Relaxed structures: Cmmm Ta5B6(111) on P63/mmc SrCuAs(10-10)

2 cells of Ta5B6(111) on 3 of SrCuAs(10-10), with [10-1] along [1-21-3]; the film is strained by +4.9% and +0.1% in the plane and −0.6% along its normal. The learned potential PET-MAD placed the film on the substrate, for up to three pairs of terminations. DFT then relaxed up to 6 Å on each side of the interface, with the rest of the substrate held and the rest of the film rigid, and the same atoms of each slab alone.

The interface (36 As, 72 B, 36 Cu, 36 Sr and 60 Ta atoms), relaxed in r2SCAN+rVV10:
240
Lattice="4.242 8.5123 0 -8.484 8.5123 0 0 0 50.4" pbc="T T F"
Cu -6.363 6.383 7.254
Cu -2.121 6.383 7.254
Cu 2.121 6.383 7.254
As -4.242 6.378 8.089
As 0 6.378 8.089
As -4.242 14.89 8.089
Sr -2.12 4.232 9.358
Sr -6.36 8.537 9.36
Sr -2.118 8.537 9.36
Sr 2.124 8.537 9.36
Sr -6.362 12.745 9.358
Sr -2.12 12.745 9.358
As 0.001 2.127 10.483
Cu -4.245 6.385 10.528
Cu -0.002 6.385 10.528
As -4.24 10.64 10.483
As 0.001 10.64 10.483
Cu -4.245 14.897 10.528
As -2.123 6.383 11.74
As 2.119 6.383 11.74
As -2.123 14.896 11.74
Cu -2.12 2.131 11.75
Cu -6.362 10.643 11.75
Cu -2.12 10.643 11.75
Sr 0 0 12.97
Sr -4.242 4.256 12.97
Sr 0 4.256 12.97
Sr -4.242 8.512 12.97
Sr 0 8.512 12.97
Sr -4.242 12.768 12.97
As -2.121 2.128 14.194
Cu -6.363 6.384 14.194
Cu -2.121 6.384 14.194
Cu 2.121 6.384 14.194
As -6.363 10.64 14.194
As -2.121 10.64 14.194
Cu 0 2.128 15.419
As -4.242 6.384 15.419
As 0 6.384 15.419
Cu -4.242 10.64 15.419
Cu 0 10.64 15.419
As -4.242 14.897 15.419
Sr -2.121 4.256 16.643
Sr 2.121 4.256 16.643
Sr -6.363 8.512 16.643
Sr -2.121 8.512 16.643
Sr 2.121 8.512 16.643
Sr -2.121 12.768 16.643
As 0 2.128 17.868
Cu -4.242 6.384 17.868
Cu 0 6.384 17.868
As -4.242 10.64 17.868
As 0 10.64 17.868
Cu -4.242 14.897 17.868
Cu -2.121 2.128 19.092
As -6.363 6.384 19.092
As -2.121 6.384 19.092
As 2.121 6.384 19.092
Cu -6.363 10.64 19.092
Cu -2.121 10.64 19.092
Sr 0 0 20.317
Sr -4.242 4.256 20.317
Sr 0 4.256 20.317
Sr -4.242 8.512 20.317
Sr 0 8.512 20.317
Sr -4.242 12.768 20.317
As -2.121 2.128 21.541
Cu -6.363 6.384 21.541
Cu -2.121 6.384 21.541
Cu 2.121 6.384 21.541
As -6.363 10.64 21.541
As -2.121 10.64 21.541
Cu 0 2.128 22.766
As -4.242 6.384 22.766
As 0 6.384 22.766
Cu -4.242 10.64 22.766
Cu 0 10.64 22.766
As -4.242 14.897 22.766
Sr -2.1 4.253 23.974
Sr 2.119 4.261 24.017
Sr -6.36 8.518 24.011
Sr -2.104 8.479 24.009
Sr 2.102 8.466 24.019
Sr -2.138 12.812 23.983
As -0.014 10.657 25.114
As 0.023 2.111 25.208
Cu -0.003 6.305 25.218
Cu -4.234 6.377 25.217
As -4.253 10.674 25.217
Cu -4.239 14.937 25.229
Cu 2.109 10.613 26.19
Cu -2.1 10.68 26.223
As -2.098 6.275 26.423
As 2.096 6.309 26.41
Cu -6.372 10.707 26.424
As -6.336 6.467 26.536
Sr -4.167 4.264 27.561
Sr -4.218 8.445 27.652
Sr 4.201 8.535 27.747
Sr -4.243 13.166 27.771
Sr -0.024 8.044 27.853
Sr -0.153 4.078 28.114
As 1.772 10.34 28.412
As -1.926 10.494 28.54
As -6.182 10.727 28.847
Cu -6.264 6.655 29.31
Cu -4.019 11.03 29.562
Cu -1.179 1.653 30.255
B -4.233 7.173 30.358
B -2.136 11.499 30.456
Ta -4.691 4.784 30.605
Ta -2.536 8.963 30.568
Ta 0.11 10.334 30.585
B -2.51 3.7 30.705
Ta -2.105 6.087 30.671
B -0.445 7.853 30.745
B 0.771 1.823 31.089
B 2.986 6.087 31.088
Ta -5.979 12.164 31.133
Ta -5.429 9.19 31.228
Ta -3.897 16.385 31.201
B -5.855 6.76 31.317
Ta -3.327 13.463 31.332
B -3.704 10.966 31.495
B -0.103 6.41 31.766
B 1.471 5.585 31.914
B 1.98 10.704 31.946
Ta -0.391 3.935 32.018
Ta 1.723 8.107 32.008
B -0.659 1.308 32.147
B -3.435 9.525 32.646
B -1.306 13.8 32.644
Ta -3.836 7.075 32.693
Ta -1.704 11.309 32.702
Ta -3.306 4.128 32.885
B -1.595 5.929 32.946
Ta -1.165 8.373 32.905
B 0.525 10.175 32.925
B 1.718 4.204 33.297
B 3.846 8.424 33.32
Ta -7.195 10.256 33.371
Ta -5.081 14.486 33.405
Ta -6.663 7.282 33.526
B -4.976 9.068 33.605
Ta -4.553 11.532 33.55
B -2.842 13.332 33.626
B -1.33 4.513 34.141
B 0.791 8.756 34.145
Ta -1.616 1.959 34.24
Ta 0.52 6.203 34.223
B 0.256 3.692 34.309
B 2.367 7.929 34.316
Ta -5.038 5.158 34.939
B -4.633 7.627 34.865
Ta -2.922 9.413 34.937
B -2.511 11.879 34.867
Ta -2.377 6.446 35.118
Ta -0.258 10.695 35.117
B -2.798 3.989 35.182
B -0.67 8.243 35.19
B 0.503 2.282 35.549
B 2.621 6.533 35.557
Ta -6.296 12.584 35.632
Ta -4.173 16.848 35.625
Ta -5.747 9.616 35.797
Ta -3.626 13.872 35.797
B -6.156 7.145 35.868
B -4.035 11.401 35.868
B -2.546 2.582 36.398
B -0.425 6.838 36.398
Ta -0.695 4.312 36.487
Ta 1.426 8.568 36.487
B -0.963 1.781 36.574
B 1.158 6.038 36.574
B -3.715 9.989 37.104
B -1.594 14.245 37.104
Ta -4.124 7.519 37.175
Ta -2.003 11.775 37.175
Ta -3.59 4.518 37.346
Ta -1.469 8.774 37.346
B -1.891 6.316 37.419
B 0.23 10.572 37.419
B 1.409 4.634 37.797
B 3.53 8.89 37.797
Ta 0.986 2.173 37.87
Ta 3.107 6.429 37.87
Ta -6.963 7.687 38.041
Ta -4.842 11.943 38.041
B -5.246 9.483 38.098
B -3.125 13.739 38.098
B -1.64 4.924 38.624
B 0.481 9.18 38.624
Ta -1.908 2.392 38.721
Ta 0.213 6.648 38.721
B -0.056 4.107 38.796
B 2.064 8.363 38.796
Ta -5.357 5.576 39.434
B -4.937 8.036 39.353
Ta -3.236 9.832 39.434
B -2.816 12.292 39.353
Ta -2.697 6.854 39.602
Ta -0.576 11.11 39.602
B -3.115 4.399 39.663
B -0.994 8.656 39.663
B 0.198 2.689 40.033
B 2.319 6.945 40.033
Ta 1.899 4.477 40.116
Ta 4.02 8.733 40.116
Ta -6.058 10.015 40.241
Ta -3.937 14.271 40.241
B -6.478 7.561 40.339
B -4.357 11.817 40.339
B -2.867 2.979 40.85
B -0.746 7.235 40.85
Ta -0.987 4.718 40.889
Ta 1.134 8.974 40.889
B -1.275 2.156 41.018
B 0.846 6.412 41.018
Ta -4.493 7.905 41.639
Ta -2.372 12.161 41.639
Ta -3.889 4.89 41.801
Ta -1.768 9.146 41.801
B -4.025 10.317 41.789
B -1.904 14.574 41.789
B -2.296 6.74 42.089
B -0.175 10.997 42.089
Ta 0.667 2.535 42.299
Ta 2.788 6.791 42.299
B 1.149 4.979 42.455
Ta -7.259 8.069 42.451
B 3.27 9.235 42.455
B -5.663 9.929 42.52
Ta -5.138 12.325 42.451
B -3.542 14.185 42.52
Ta -2.189 2.778 43.016
B -1.891 5.263 43.013
Ta -0.068 7.034 43.016
B 0.23 9.519 43.013
B -0.397 4.494 43.179
B 1.723 8.75 43.179

The strained slab of Cmmm Ta5B6(111) alone (72 B and 60 Ta atoms), relaxed in r2SCAN+rVV10:
132
Lattice="4.242 8.5123 0 -8.484 8.5123 0 0 0 25.92" pbc="T T F"
B -4.232 7.166 6.575
B -2.111 11.422 6.575
Ta -2.631 9.005 6.691
Ta -0.51 13.261 6.691
B -2.653 3.63 6.863
Ta -2.147 6.041 6.853
B -0.532 7.887 6.863
Ta -0.026 10.297 6.853
B -7.585 10.308 7.249
B -5.464 14.564 7.249
B -5.895 6.789 7.304
B -3.774 11.045 7.305
Ta -6.003 12.132 7.347
Ta -3.882 16.389 7.347
Ta -5.425 9.191 7.501
Ta -3.304 13.448 7.501
B -0.12 6.417 7.882
B 2.001 10.674 7.882
B -0.665 1.332 8.025
B 1.455 5.588 8.025
Ta -0.405 3.873 8.141
Ta 1.716 8.129 8.141
B -3.42 9.502 8.795
B -1.299 13.758 8.796
Ta -3.845 7.064 8.865
Ta -1.724 11.32 8.865
Ta -3.317 4.103 9.043
Ta -1.196 8.359 9.043
B -1.604 5.902 9.077
B 0.517 10.158 9.077
B 1.712 4.176 9.44
B 3.833 8.432 9.44
Ta -7.201 10.218 9.535
Ta -5.08 14.474 9.535
Ta -6.667 7.25 9.676
Ta -4.546 11.506 9.676
B -4.964 9.055 9.773
B -2.843 13.311 9.773
B -1.341 4.481 10.274
B 0.78 8.737 10.274
Ta -1.614 1.926 10.354
B 0.238 3.66 10.438
Ta 0.507 6.182 10.354
B 2.359 7.916 10.438
B -4.642 7.596 11.016
B -2.521 11.853 11.017
Ta -5.043 5.128 11.086
Ta -2.922 9.384 11.086
B -2.801 3.96 11.328
Ta -2.384 6.415 11.262
B -0.68 8.216 11.328
Ta -0.263 10.671 11.262
B 0.488 2.259 11.692
B 2.609 6.515 11.692
Ta -6.302 12.559 11.766
Ta -4.181 16.815 11.766
Ta -5.756 9.588 11.937
Ta -3.635 13.844 11.937
B -6.165 7.117 12.008
B -4.044 11.373 12.008
B -0.434 6.81 12.538
B 1.687 11.066 12.538
Ta -0.704 4.284 12.627
Ta 1.417 8.54 12.627
B -0.972 1.754 12.714
B 1.149 6.01 12.714
B -3.724 9.961 13.243
B -1.603 14.217 13.243
Ta -4.133 7.491 13.315
Ta -2.012 11.747 13.315
Ta -3.599 4.49 13.486
Ta -1.478 8.746 13.486
B -1.901 6.288 13.559
B 0.22 10.544 13.559
B 1.399 4.606 13.937
B 3.52 8.862 13.937
Ta 0.977 2.145 14.01
Ta 3.098 6.401 14.01
Ta -6.972 7.659 14.181
B -5.255 9.455 14.238
Ta -4.851 11.915 14.181
B -3.134 13.711 14.238
B -1.649 4.896 14.764
B 0.472 9.152 14.764
Ta -1.917 2.364 14.861
B -0.066 4.079 14.936
Ta 0.204 6.62 14.861
B 2.055 8.335 14.936
B -4.946 8.008 15.493
B -2.825 12.264 15.493
Ta -5.366 5.548 15.574
Ta -3.245 9.804 15.574
Ta -2.707 6.826 15.742
Ta -0.586 11.082 15.742
B -3.124 4.372 15.803
B -1.003 8.628 15.803
B 0.189 2.661 16.173
B 2.31 6.917 16.173
Ta 1.889 4.449 16.256
Ta 4.011 8.705 16.256
Ta -6.067 9.987 16.381
Ta -3.946 14.243 16.381
B -6.487 7.533 16.479
B -4.366 11.789 16.479
B -2.877 2.951 16.99
Ta -0.996 4.69 17.029
B -0.756 7.207 16.99
Ta 1.125 8.946 17.029
B -1.284 2.128 17.158
B 0.837 6.384 17.158
Ta -4.503 7.877 17.779
Ta -2.381 12.133 17.779
Ta -3.898 4.862 17.941
Ta -1.777 9.118 17.941
B -4.034 10.289 17.929
B -1.913 14.546 17.929
B -2.305 6.713 18.228
B -0.184 10.969 18.228
Ta 0.658 2.507 18.439
Ta 2.779 6.763 18.439
B 1.14 4.951 18.595
Ta -7.268 8.041 18.591
B 3.261 9.207 18.595
Ta -5.147 12.297 18.591
B -5.672 9.901 18.66
B -3.551 14.157 18.66
Ta -2.198 2.75 19.156
B -1.901 5.234 19.153
Ta -0.077 7.006 19.156
B 0.22 9.491 19.153
B -0.407 4.466 19.319
B 1.714 8.722 19.319

The interface (36 As, 72 B, 36 Cu, 36 Sr and 60 Ta atoms), relaxed in r2SCAN+rVV10:
240
Lattice="4.242 8.5123 0 -8.484 8.5123 0 0 0 50.4" pbc="T T F"
Cu -6.363 6.383 7.309
Cu -2.121 6.383 7.309
Cu 2.121 6.383 7.309
As -4.242 6.378 8.144
As 0 6.378 8.144
As -4.242 14.89 8.144
Sr -2.12 4.232 9.412
Sr -6.36 8.537 9.415
Sr -2.118 8.537 9.415
Sr 2.124 8.537 9.415
Sr -6.362 12.745 9.412
Sr -2.12 12.745 9.412
As 0.001 2.127 10.538
As -4.24 10.64 10.538
As 0.001 10.64 10.538
Cu -4.245 6.385 10.583
Cu -0.002 6.385 10.583
Cu -4.245 14.897 10.583
Cu -2.12 2.131 11.805
As -2.123 6.383 11.794
As 2.119 6.383 11.794
Cu -6.362 10.643 11.805
Cu -2.12 10.643 11.805
As -2.123 14.896 11.794
Sr 0 0 13.024
Sr -4.242 4.256 13.024
Sr 0 4.256 13.024
Sr -4.242 8.512 13.024
Sr 0 8.512 13.024
Sr -4.242 12.768 13.024
As -2.121 2.128 14.248
Cu -6.363 6.384 14.248
Cu -2.121 6.384 14.248
Cu 2.121 6.384 14.248
As -6.363 10.64 14.248
As -2.121 10.64 14.248
Cu 0 2.128 15.473
As -4.242 6.384 15.473
As 0 6.384 15.473
Cu -4.242 10.64 15.473
Cu 0 10.64 15.473
As -4.242 14.897 15.473
Sr -2.121 4.256 16.698
Sr 2.121 4.256 16.698
Sr -6.363 8.512 16.698
Sr -2.121 8.512 16.698
Sr 2.121 8.512 16.698
Sr -2.121 12.768 16.698
As 0 2.128 17.922
Cu -4.242 6.384 17.922
Cu 0 6.384 17.922
As -4.242 10.64 17.922
As 0 10.64 17.922
Cu -4.242 14.897 17.922
Cu -2.121 2.128 19.147
As -6.363 6.384 19.147
As -2.121 6.384 19.147
As 2.121 6.384 19.147
Cu -6.363 10.64 19.147
Cu -2.121 10.64 19.147
Sr 0 0 20.371
Sr -4.242 4.256 20.371
Sr 0 4.256 20.371
Sr -4.242 8.512 20.371
Sr 0 8.512 20.371
Sr -4.242 12.768 20.371
As -2.121 2.128 21.596
Cu -6.363 6.384 21.596
Cu -2.121 6.384 21.596
Cu 2.121 6.384 21.596
As -6.363 10.64 21.596
As -2.121 10.64 21.596
Cu 0 2.128 22.82
As -4.242 6.384 22.82
As 0 6.384 22.82
Cu -4.242 10.64 22.82
Cu 0 10.64 22.82
As -4.242 14.897 22.82
Sr -2.146 8.482 24.028
Sr 2.138 8.481 24.009
Sr -2.138 12.824 24.035
Sr -2.076 4.312 24.089
Sr 2.085 4.298 24.087
Sr -6.353 8.478 24.061
As 0.072 2.035 25.228
As -4.295 10.633 25.193
As 0.011 10.655 25.206
Cu -4.252 6.405 25.288
Cu -0.018 6.425 25.335
Cu -4.244 14.987 25.285
Cu -2.066 2.088 26.213
Cu -2.17 10.639 26.212
As -2.141 6.488 26.522
As 2.106 6.551 26.5
Cu -6.372 10.546 26.461
As -2.139 14.878 26.483
Sr -4.446 12.819 27.514
Sr -4.148 4.22 27.652
Sr -0.022 8.688 27.671
Sr -4.336 8.287 27.939
Sr -4.257 16.792 28.208
As -1.37 2.792 28.283
As -2.377 10.641 28.508
Sr 0.124 5.362 28.615
As -6.129 10.602 28.936
Cu -2.421 12.731 29.542
Cu 1.821 10.201 29.943
Cu 0.228 2.561 29.994
B -2.701 8.519 30.415
B -0.535 12.936 30.435
B -1.183 7.814 30.532
B -3.299 3.601 30.558
Ta -2.985 6.13 30.596
Ta -0.863 10.444 30.577
B -6.001 11.842 30.951
B -4.246 8.127 31.084
Ta -6.457 9.272 31.122
Ta -3.755 10.599 31.108
B -3.819 15.982 31.071
Ta -4.317 13.636 31.158
Ta -5.883 6.347 31.274
B -0.711 6.348 31.382
B -2.025 12.389 31.446
Ta -1.343 3.994 31.768
B 3.034 7.091 31.754
Ta 0.802 8.225 31.752
B 1.219 10.71 31.77
B 0.937 2.81 31.941
Ta -0.748 0.935 31.959
Ta 1.391 5.27 31.975
B -3.952 6.704 32.591
B -1.838 10.954 32.578
Ta -2.104 8.417 32.671
Ta 0.007 12.682 32.721
B -2.377 5.889 32.762
B -0.234 10.13 32.77
B -7.234 9.819 33.25
Ta -5.537 11.606 33.267
B -5.087 14.054 33.284
Ta -3.409 15.883 33.349
Ta -4.98 8.654 33.462
B -3.312 10.441 33.511
Ta -2.882 12.916 33.505
B -5.431 6.218 33.565
B -2.078 4.484 33.946
B 0.03 8.716 33.925
Ta -0.409 6.272 33.987
Ta 1.731 10.544 34.025
B -0.282 0.839 34.246
Ta 0.142 3.292 34.157
B 1.852 5.1 34.241
Ta 2.267 7.544 34.157
B -3.038 9.042 34.793
B -0.921 13.301 34.805
Ta -3.306 6.505 34.895
Ta -1.191 10.741 34.888
B -3.563 3.968 34.983
B -1.444 8.219 34.965
B -6.316 12.155 35.476
B -4.202 16.424 35.497
Ta -6.724 9.699 35.551
Ta -4.612 13.947 35.571
Ta -6.196 6.726 35.74
Ta -4.075 10.973 35.721
B -4.493 8.517 35.802
B -2.372 12.773 35.802
B -1.192 6.835 36.179
B 0.929 11.091 36.179
Ta -1.615 4.374 36.253
Ta 0.506 8.63 36.253
Ta -1.08 1.375 36.424
Ta 1.041 5.632 36.424
B 0.632 3.161 36.495
B 2.753 7.417 36.495
B -4.242 7.11 37.024
B -2.12 11.366 37.024
Ta -4.511 4.584 37.114
Ta -2.39 8.84 37.114
B -2.659 6.31 37.201
B -0.538 10.566 37.201
B -7.531 10.261 37.73
B -5.41 14.518 37.73
Ta -5.82 12.047 37.801
Ta -3.699 16.303 37.801
B -5.708 6.588 38.046
Ta -5.285 9.046 37.972
B -3.587 10.844 38.046
Ta -3.164 13.303 37.972
B -2.422 4.905 38.41
B -0.301 9.162 38.41
Ta -0.716 6.701 38.487
Ta 1.405 10.957 38.487
Ta -0.172 3.721 38.649
Ta 1.949 7.977 38.649
B -0.577 1.253 38.721
B 1.544 5.509 38.721
B -3.338 9.45 39.281
B -1.217 13.706 39.281
B -3.886 4.379 39.448
Ta -3.613 6.918 39.383
B -1.765 8.635 39.448
Ta -1.492 11.174 39.383
B 1.858 4.059 39.97
B 3.979 8.315 39.97
Ta -7.04 10.105 40.05
Ta -4.92 14.361 40.05
Ta -6.513 7.129 40.184
Ta -4.392 11.385 40.184
B -4.805 8.915 40.298
B -2.684 13.172 40.298
Ta -1.915 4.739 40.692
B -1.521 7.211 40.662
Ta 0.206 8.996 40.692
B 0.6 11.467 40.662
Ta -1.4 1.793 40.856
B 0.308 3.589 40.948
Ta 0.721 6.049 40.856
B 2.429 7.845 40.948
Ta -4.82 4.982 41.576
Ta -2.699 9.238 41.576
B -4.573 7.522 41.687
B -2.452 11.778 41.687
B -2.998 6.684 41.833
B -0.877 10.94 41.833
Ta -6.166 12.434 42.244
Ta -4.045 16.69 42.244
B 0.645 2.091 42.372
B 2.766 6.347 42.372
Ta -5.6 9.488 42.387
Ta -3.479 13.744 42.387
B -6.133 7.06 42.472
B -4.012 11.316 42.472
B -2.605 5.218 42.859
Ta -0.979 7.061 42.889
B -0.484 9.474 42.859
Ta 1.142 11.317 42.889
B -0.989 1.692 43.137
Ta -0.48 4.091 43.055
B 1.132 5.949 43.137
Ta 1.641 8.347 43.055

The strained slab of Cmmm Ta5B6(111) alone (72 B and 60 Ta atoms), relaxed in r2SCAN+rVV10:
132
Lattice="4.242 8.5123 0 -8.484 8.5123 0 0 0 25.92" pbc="T T F"
B -2.737 8.637 6.589
B -0.616 12.893 6.589
B -3.363 3.606 6.74
B -1.242 7.862 6.74
Ta -3.053 6.114 6.79
Ta -0.932 10.37 6.79
B -4.313 8.175 7.21
B -5.957 11.73 7.233
B -2.192 12.432 7.21
B -3.836 15.986 7.233
Ta -6.48 9.327 7.345
Ta -4.359 13.583 7.345
Ta -5.903 6.331 7.476
Ta -3.782 10.587 7.476
B -0.78 6.382 7.58
B 1.341 10.638 7.58
B 0.872 2.874 7.887
B 2.993 7.13 7.887
Ta -1.373 4 7.952
Ta 0.748 8.256 7.952
Ta -0.749 0.976 8.14
Ta 1.372 5.232 8.14
B -3.98 6.683 8.774
B -1.859 10.939 8.774
B -2.405 5.874 8.941
Ta -2.142 8.4 8.897
B -0.284 10.13 8.941
Ta -0.021 12.657 8.897
B -7.251 9.779 9.461
Ta -5.564 11.611 9.522
B -5.13 14.035 9.461
Ta -3.443 15.867 9.522
Ta -5.019 8.629 9.655
Ta -2.898 12.885 9.655
B -5.459 6.176 9.751
B -3.338 10.432 9.751
B -2.115 4.46 10.115
B 0.006 8.716 10.115
Ta -0.434 6.269 10.159
Ta 1.687 10.525 10.159
Ta 0.118 3.27 10.327
Ta 2.239 7.526 10.327
B -0.301 0.831 10.421
B 1.82 5.087 10.421
B -3.07 9.026 10.99
B -0.95 13.282 10.99
Ta -3.339 6.472 11.078
Ta -1.218 10.728 11.078
B -3.593 3.946 11.161
B -1.472 8.202 11.161
Ta -6.76 9.672 11.745
B -6.358 12.144 11.676
Ta -4.639 13.928 11.745
B -4.237 16.4 11.676
Ta -6.224 6.703 11.915
Ta -4.103 10.959 11.915
B -4.522 8.498 11.982
B -2.401 12.755 11.982
Ta -1.645 4.355 12.433
B -1.222 6.816 12.36
Ta 0.476 8.612 12.433
B 0.899 11.073 12.36
Ta -1.11 1.357 12.604
Ta 1.011 5.613 12.604
B 0.603 3.142 12.675
B 2.724 7.398 12.675
B -4.271 7.092 13.205
B -2.15 11.348 13.205
Ta -4.541 4.565 13.294
Ta -2.42 8.822 13.294
B -2.688 6.291 13.381
B -0.567 10.547 13.381
B -7.561 10.243 13.911
B -5.44 14.499 13.911
Ta -5.85 12.029 13.981
Ta -3.729 16.285 13.981
B -5.738 6.569 14.226
Ta -5.315 9.028 14.153
B -3.617 10.825 14.226
Ta -3.194 13.284 14.153
B -2.452 4.887 14.59
B -0.331 9.143 14.59
Ta -0.746 6.682 14.667
Ta 1.375 10.938 14.667
Ta -0.201 3.702 14.829
Ta 1.92 7.958 14.829
B -0.607 1.235 14.902
B 1.514 5.491 14.902
B -3.367 9.431 15.461
B -1.246 13.687 15.461
B -3.916 4.36 15.629
Ta -3.643 6.9 15.564
B -1.795 8.616 15.629
Ta -1.522 11.156 15.564
B 1.828 4.04 16.15
B 3.949 8.296 16.15
Ta -7.07 10.086 16.231
Ta -4.949 14.342 16.231
Ta -6.543 7.11 16.365
Ta -4.422 11.366 16.365
B -4.835 8.897 16.478
B -2.714 13.153 16.478
B -1.551 7.192 16.842
B 0.57 11.448 16.842
Ta -1.945 4.721 16.872
Ta 0.176 8.977 16.872
Ta -1.43 1.774 17.036
Ta 0.691 6.031 17.036
B 0.278 3.571 17.128
B 2.399 7.827 17.128
Ta -4.849 4.964 17.756
Ta -2.729 9.22 17.756
B -4.603 7.504 17.867
B -2.482 11.76 17.867
B -3.027 6.665 18.014
B -0.906 10.922 18.014
Ta -6.196 12.415 18.424
Ta -4.075 16.671 18.424
B 0.615 2.072 18.552
B 2.736 6.328 18.552
Ta -5.63 9.469 18.567
Ta -3.509 13.725 18.567
B -6.163 7.041 18.652
B -4.042 11.297 18.652
B -2.635 5.199 19.039
B -0.514 9.456 19.039
Ta -1.008 7.042 19.069
Ta 1.112 11.299 19.069
Ta -0.51 4.072 19.235
Ta 1.611 8.329 19.235
B -1.019 1.674 19.317
B 1.102 5.93 19.317
